Relaxed surfaces of InZn4AlMgO8 (R3m)

Miller indices refer to the conventional cell with roughly a = 3.3 Å, c = 56.2 Å. A slab's termination, or an adsorbate's site, needn't be the most stable one. Unless it was free, the lattice is the bulk crystal's, which may come from another functional.

A (10-11) slab (4 Al, 4 In, 4 Mg, 32 O and 16 Zn atoms), relaxed in r2SCAN with the first 30 atoms held:
60
Lattice="3.2546 0 0 -1.6273 18.8706 0 0 0 24.5526" pbc="T T F"
O 1.627 17.873 9.985
Zn 1.627 15.907 10.083
O 1.627 12.687 10.244
Mg 1.627 10.714 10.342
O 1.627 8.336 10.461
Zn 1.627 5.79 10.587
O 1.627 3.836 10.685
In 1.627 0.138 10.869
O 0 15.342 11.052
Zn 0 13.371 11.15
O 0 10.213 11.308
Al 0 8.359 11.4
O 0 6.492 11.493
Zn 0 3.238 11.655
O 0 1.292 11.752
O 0 18.013 12.8
Zn 0 16.048 12.898
O 0 12.827 13.059
Mg 0 10.855 13.157
O 0 8.476 13.276
Zn 0 5.93 13.403
O 0 3.977 13.5
In 0 0.278 13.684
O 1.627 15.482 13.867
Zn 1.627 13.511 13.965
O 1.627 10.354 14.123
Al 1.627 8.499 14.215
O 1.627 6.633 14.308
Zn 1.627 3.379 14.47
O 1.627 1.433 14.567
O 0 17.783 7.143
O 0 12.433 7.447
Mg 0 10.506 7.618
Zn 0 15.936 7.576
O 0 8.276 7.76
O 0 3.727 7.938
Zn 0 5.591 8.031
In 1.627 18.803 8.023
Zn 1.627 13.05 8.214
O 1.627 15.187 8.203
Al 1.627 8.256 8.538
O 1.627 10.131 8.511
Zn 1.627 3.114 8.741
O 1.627 6.357 8.674
O 1.627 1.113 8.857
O 1.627 18.209 15.715
Zn 1.627 16.213 15.769
O 1.627 12.874 15.925
O 1.627 8.586 16.004
Mg 1.627 10.882 16.153
Zn 1.627 6.189 16.343
O 1.627 4.15 16.37
Zn 0 13.777 16.416
In 1.627 0.501 16.527
O 0 15.617 16.592
Al 0 8.591 16.84
Zn 0 3.352 16.981
O 0 10.306 17.099
O 0 6.872 17.215
O 0 1.531 17.419

A (11-20) slab (7 Al, 7 In, 7 Mg, 56 O and 28 Zn atoms), relaxed in r2SCAN:
105
Lattice="5.6372 0 0 1.8791 18.8472 0 0 0 24.1039" pbc="T T F"
O 2.026 9.852 7.022
O 1.713 1.102 7.102
O 2.001 6.425 7.072
O 5.788 17.826 7.092
O 5.594 3.894 7.233
Mg 5.768 10.371 7.197
O 5.7 12.306 7.218
O 1.936 15.114 7.202
In 0.002 0.022 7.252
Zn 5.848 5.774 7.366
Al 1.796 8.154 7.373
O 5.654 8.204 7.362
Zn 1.632 13.271 7.417
Zn 1.55 2.953 7.46
Zn 5.938 15.976 7.477
In 2.82 0.031 8.687
Zn 2.808 5.695 8.726
Mg 2.816 10.557 8.696
Zn 4.713 13.094 8.69
O 4.668 1.168 8.774
Zn 4.625 3.16 8.756
O 2.737 3.703 8.787
O 4.683 10.054 8.824
O 2.828 12.55 8.785
O 4.779 15.142 8.758
Zn 2.912 15.732 8.769
O 2.86 17.731 8.767
O 4.672 6.295 8.853
O 2.818 8.193 8.919
Al 4.673 8.191 8.851
In 5.636 -0.001 10.419
O 1.876 1.09 10.386
O 5.587 3.675 10.436
O 1.842 6.29 10.419
O 1.85 10.077 10.399
Mg 5.611 10.63 10.426
O 5.636 12.616 10.419
Zn 1.892 13.181 10.427
O 1.929 15.182 10.412
Zn 5.682 15.769 10.435
O 5.641 17.762 10.361
Zn 1.826 3.055 10.451
Zn 5.61 5.649 10.468
Al 1.841 8.199 10.46
O 5.619 8.207 10.474
O 4.684 1.08 12.052
Zn 4.652 3.042 12.052
O 2.78 3.679 12.052
Zn 2.772 5.658 12.052
O 4.635 6.312 12.052
O 2.783 8.227 12.052
Al 4.665 8.205 12.052
O 4.666 10.072 12.052
Mg 2.786 10.601 12.052
O 2.828 12.588 12.052
Zn 4.707 13.209 12.052
O 4.729 15.208 12.052
Zn 2.84 15.779 12.052
O 2.818 17.76 12.052
In 4.698 18.822 12.052
Zn 5.61 5.649 13.636
Al 1.841 8.199 13.644
O 5.619 8.207 13.63
In 5.636 -0.001 13.685
O 1.876 1.09 13.718
Zn 1.826 3.055 13.653
O 5.587 3.675 13.668
O 1.842 6.29 13.685
O 1.85 10.077 13.705
Mg 5.611 10.63 13.678
O 5.636 12.616 13.685
Zn 1.892 13.181 13.677
O 1.929 15.182 13.691
Zn 5.682 15.769 13.669
O 5.641 17.762 13.743
O 2.818 8.193 15.185
O 4.668 1.168 15.33
Zn 4.625 3.16 15.348
O 2.737 3.703 15.317
O 4.672 6.295 15.251
Al 4.673 8.191 15.253
O 4.683 10.054 15.28
O 2.828 12.55 15.319
O 4.779 15.142 15.346
Zn 2.912 15.732 15.335
O 2.86 17.731 15.337
In 2.82 0.031 15.417
Zn 2.808 5.695 15.378
Mg 2.816 10.557 15.408
Zn 4.713 13.094 15.414
Zn 1.55 2.953 16.644
Zn 5.938 15.976 16.627
Zn 5.848 5.774 16.738
Al 1.796 8.154 16.731
O 5.654 8.204 16.742
Zn 1.632 13.271 16.687
In 0.002 0.022 16.852
O 5.594 3.894 16.871
Mg 5.768 10.371 16.907
O 5.7 12.306 16.886
O 1.936 15.114 16.902
O 1.713 1.102 17.002
O 2.001 6.425 17.032
O 5.788 17.826 17.012
O 2.026 9.852 17.082

A (01-12) slab (8 Al, 8 In, 8 Mg, 64 O and 32 Zn atoms), relaxed in r2SCAN with the first 50 atoms held:
120
Lattice="6.5093 0 0 0 18.9406 0 0 0 25.5588" pbc="T T F"
O 1.627 7.886 10.789
O 4.882 7.886 10.789
O 0 0.728 11.02
O 3.255 0.728 11.02
Mg 1.627 10.255 11.025
Mg 4.882 10.255 11.025
Zn 0 2.667 11.213
Zn 3.255 2.667 11.213
O 1.627 12.22 11.221
O 4.882 12.22 11.221
O 0 5.909 11.536
O 3.255 5.909 11.536
Zn 1.627 15.429 11.541
Zn 4.882 15.429 11.541
Al 0 7.769 11.722
Al 3.255 7.769 11.722
O 1.627 17.387 11.736
O 4.882 17.387 11.736
O 0 9.616 11.906
O 3.255 9.616 11.906
Zn 0 12.762 12.219
Zn 3.255 12.762 12.219
O 0 14.726 12.415
O 3.255 14.726 12.415
In 0 18.379 12.779
In 3.255 18.379 12.779
O 0 3.123 13.147
O 3.255 3.123 13.147
Zn 0 5.069 13.341
Zn 3.255 5.069 13.341
O 0 7.606 13.594
O 3.255 7.606 13.594
O 1.627 0.449 13.824
O 4.882 0.449 13.824
Mg 0 9.976 13.83
Mg 3.255 9.976 13.83
Zn 1.627 2.387 14.018
Zn 4.882 2.387 14.018
O 0 11.941 14.026
O 3.255 11.941 14.026
O 1.627 5.629 14.341
O 4.882 5.629 14.341
Zn 0 15.149 14.346
Zn 3.255 15.149 14.346
Al 1.627 7.489 14.526
Al 4.882 7.489 14.526
O 0 17.108 14.541
O 3.255 17.108 14.541
O 1.627 9.337 14.71
O 4.882 9.337 14.71
In 0 1.035 7.604
O 0 3.344 7.64
O 3.255 4.03 7.565
Zn 3.255 5.878 7.917
Zn 0 5.208 8.036
O 3.255 7.901 8.128
O 0 8.31 8.126
O 1.843 1.138 8.245
O 4.666 1.138 8.245
Mg 0 10.364 8.332
Zn 1.857 3.097 8.431
Zn 4.652 3.097 8.431
Mg 3.255 10.741 8.374
O 0 12.283 8.441
O 3.255 12.625 8.471
O 1.482 6.131 8.761
O 5.027 6.131 8.761
O 0 17.848 8.768
Al 1.603 8.041 8.885
Al 4.906 8.041 8.885
O 1.723 9.912 9.093
O 4.786 9.912 9.093
Zn 3.255 15.671 9.128
Zn 0 15.982 9.058
O 3.255 17.523 9.085
Zn 1.557 12.959 9.3
Zn 4.953 12.959 9.3
O 1.538 14.985 9.587
O 4.971 14.985 9.587
In 1.691 18.674 9.896
In 4.819 18.674 9.896
O 1.633 3.421 10.398
O 4.876 3.421 10.398
Zn 1.627 5.373 10.581
Zn 4.882 5.373 10.581
Zn 1.63 12.45 14.951
Zn 4.879 12.45 14.951
O 1.622 14.403 15.193
O 4.887 14.403 15.193
In 1.569 18.1 15.633
In 4.94 18.1 15.633
O 1.689 2.908 16.003
O 4.821 2.908 16.003
Zn 1.645 4.892 16.3
Zn 4.865 4.892 16.3
O 1.634 7.331 16.309
O 4.875 7.331 16.309
Zn 0 2.109 16.407
O 0 0.285 16.485
Zn 3.255 1.911 16.502
O 3.255 0.045 16.779
Mg 1.658 9.566 16.795
Mg 4.852 9.566 16.795
O 1.708 11.583 16.846
O 4.801 11.583 16.846
Al 0 7.217 17.125
Zn 1.453 14.807 17.136
Zn 5.056 14.807 17.136
O 0 5.462 17.239
Al 3.255 7.198 17.152
O 3.255 5.456 17.285
O 1.428 16.759 17.35
O 5.081 16.759 17.35
Zn 0 12.184 17.452
Zn 3.255 12.57 17.467
O 0 8.892 17.617
O 3.255 8.848 17.678
O 3.255 14.419 17.892
O 0 13.951 17.996
In 3.255 16.972 17.986

A (11-23) slab (7 Al, 7 In, 7 Mg, 56 O and 28 Zn atoms), relaxed in r2SCAN with the first 41 atoms held:
105
Lattice="5.6372 0 0 -0.9395 18.9173 0 0 0 25.5193" pbc="T T F"
O 0 17.129 10.635
In 1.879 18.215 10.728
O 4.698 0.403 10.824
Zn 4.698 2.344 10.991
O 2.819 2.987 11.047
Zn 2.819 4.936 11.215
O 4.698 5.59 11.272
O 2.819 7.475 11.434
Al 4.698 7.452 11.432
O 4.698 9.302 11.592
Mg 2.819 9.848 11.639
O 2.819 11.815 11.809
Zn 4.698 12.451 11.864
O 4.698 14.418 12.034
Zn 2.819 15.028 12.087
O 2.819 16.989 12.256
In 4.698 18.075 12.35
O 1.879 0.263 12.445
Zn 1.879 2.204 12.613
O 0 2.847 12.668
Zn 0 4.796 12.836
O 1.879 5.45 12.893
O 0 7.335 13.056
Al 1.879 7.312 13.054
O 1.879 9.162 13.213
Mg 0 9.708 13.261
O 0 11.675 13.43
Zn 1.879 12.312 13.485
O 1.879 14.278 13.655
Zn 0 14.888 13.708
O 0 16.849 13.877
In 1.879 17.935 13.971
O 4.698 0.123 14.066
Zn 4.698 2.064 14.234
O 2.819 2.707 14.289
Zn 2.819 4.656 14.458
O 4.698 5.31 14.514
O 2.819 7.195 14.677
Al 4.698 7.172 14.675
O 4.698 9.022 14.835
Mg 2.819 9.568 14.882
O 2.082 15.76 7.114
O -0.039 17.462 7.365
O 4.399 0.506 7.515
Zn 0.261 15.581 7.528
In 1.959 17.977 7.508
O 2.779 3.404 7.914
Zn 4.277 2.298 7.999
O 4.806 5.996 7.954
Zn 3.064 5.233 8.18
O 4.846 9.433 8.178
O 2.833 7.786 8.348
Al 4.606 7.699 8.365
Mg 2.942 9.916 8.386
O 2.865 11.856 8.585
O 4.804 14.597 8.743
Zn 2.909 15.291 8.789
Zn 4.477 12.707 8.866
In 4.71 18.443 9.003
O 1.892 0.518 9.189
O 2.968 17.202 9.237
Zn 1.809 2.469 9.321
O -0.089 3.073 9.349
Zn 0.015 5.049 9.473
O 1.857 5.716 9.673
Al 1.863 7.597 9.824
O 0.013 7.623 9.9
Mg 0.005 9.932 9.917
O 1.877 9.471 9.996
Zn 1.886 12.492 10.138
O -0.003 11.921 10.198
O 1.939 14.488 10.367
Zn 0.079 15.192 10.488
O 2.818 11.545 15.123
Zn 4.687 12.157 15.051
O 4.737 14.12 15.326
Zn 2.844 14.677 15.347
O 2.854 16.666 15.516
O 1.844 0.029 15.716
In 4.697 17.799 15.657
Zn 1.841 2.008 15.877
O -0.046 2.577 15.961
O 1.865 5.161 16.136
Zn -0.007 4.545 16.159
O 0.008 7.092 16.24
Al 1.875 7.025 16.27
O 1.885 8.896 16.442
Mg 0.022 9.298 16.525
O 0.001 11.339 16.706
Zn 0.31 14.795 16.654
Zn 1.878 12 16.859
O 1.929 13.915 16.892
In 1.878 17.667 17.119
Zn 4.401 1.663 17.173
O 0.147 16.61 17.171
O 3.603 18.711 17.362
O 2.801 2.575 17.494
Zn 3.054 4.439 17.526
Al 4.58 6.917 17.742
O 2.801 6.966 17.808
O 4.795 5.171 17.871
Zn 4.34 11.33 17.941
Mg 2.812 8.999 18.149
O 4.773 8.636 18.189
O 2.674 10.965 18.405
